Relaxed crystal structures

Mg2CdO3 (P-3m1), relaxed in r2SCAN:
{"group": "P-3m1", "cell": {"a": 3.08, "c": 7.702}, "sites": [["Mg", "2d", "1/3", "2/3", 0.344], ["Cd", "1a", 0, 0, 0], ["O", "1b", 0, 0, 0.5], ["O", "2d", "1/3", "2/3", 0.8055]]}

Mg2CdO3 (Immm), relaxed in r2SCAN:
{"group": "Immm", "cell": {"a": 3.082, "b": 9.38, "c": 4.441}, "sites": [["Cd", "2a", 0, 0, 0], ["Mg", "4g", 0, 0.3314, 0], ["O", "2c", 0.5, 0.5, 0], ["O", "4h", 0, 0.3148, 0.5]]}

Na2Mg2(SO4)3 (C2/c), relaxed in r2SCAN:
{"group": "C2/c", "cell": {"a": 15.098, "b": 8.657, "c": 8.779, "beta": 124.15}, "sites": [["Na", "4c", 0.25, 0.25, 0], ["Na", "4e", 0, 0.6026, 0.25], ["Mg", "8f", 0.1021, 0.2429, 0.5548], ["S", "4e", 0, 0.9507, 0.25], ["S", "8f", 0.1447, 0.3938, 0.237], ["O", "8f", 0.0505, 0.3424, 0.0571], ["O", "8f", 0.0563, 0.0445, 0.4166], ["O", "8f", 0.0798, 0.1525, 0.752], ["O", "8f", 0.1295, 0.3557, 0.3841], ["O", "8f", 0.1533, 0.4351, 0.7375], ["O", "8f", 0.2404, 0.3219, 0.2639]]}

Na2Mg2(SO4)3 (P213), relaxed in r2SCAN:
{"group": "P2_13", "cell": {"a": 9.806}, "sites": [["Na", "4a", 0.8301, 0.8301, 0.8301], ["Na", "4a", 0.0707, 0.0707, 0.0707], ["Mg", "4a", 0.3326, 0.3326, 0.3326], ["Mg", "4a", 0.5942, 0.5942, 0.5942], ["S", "12b", 0.2253, 0.3746, 0.0118], ["O", "12b", 0.3261, 0.2755, 0.9629], ["O", "12b", 0.0876, 0.3123, 0.0187], ["O", "12b", 0.2242, 0.4873, 0.9139], ["O", "12b", 0.265, 0.4243, 0.1489]]}
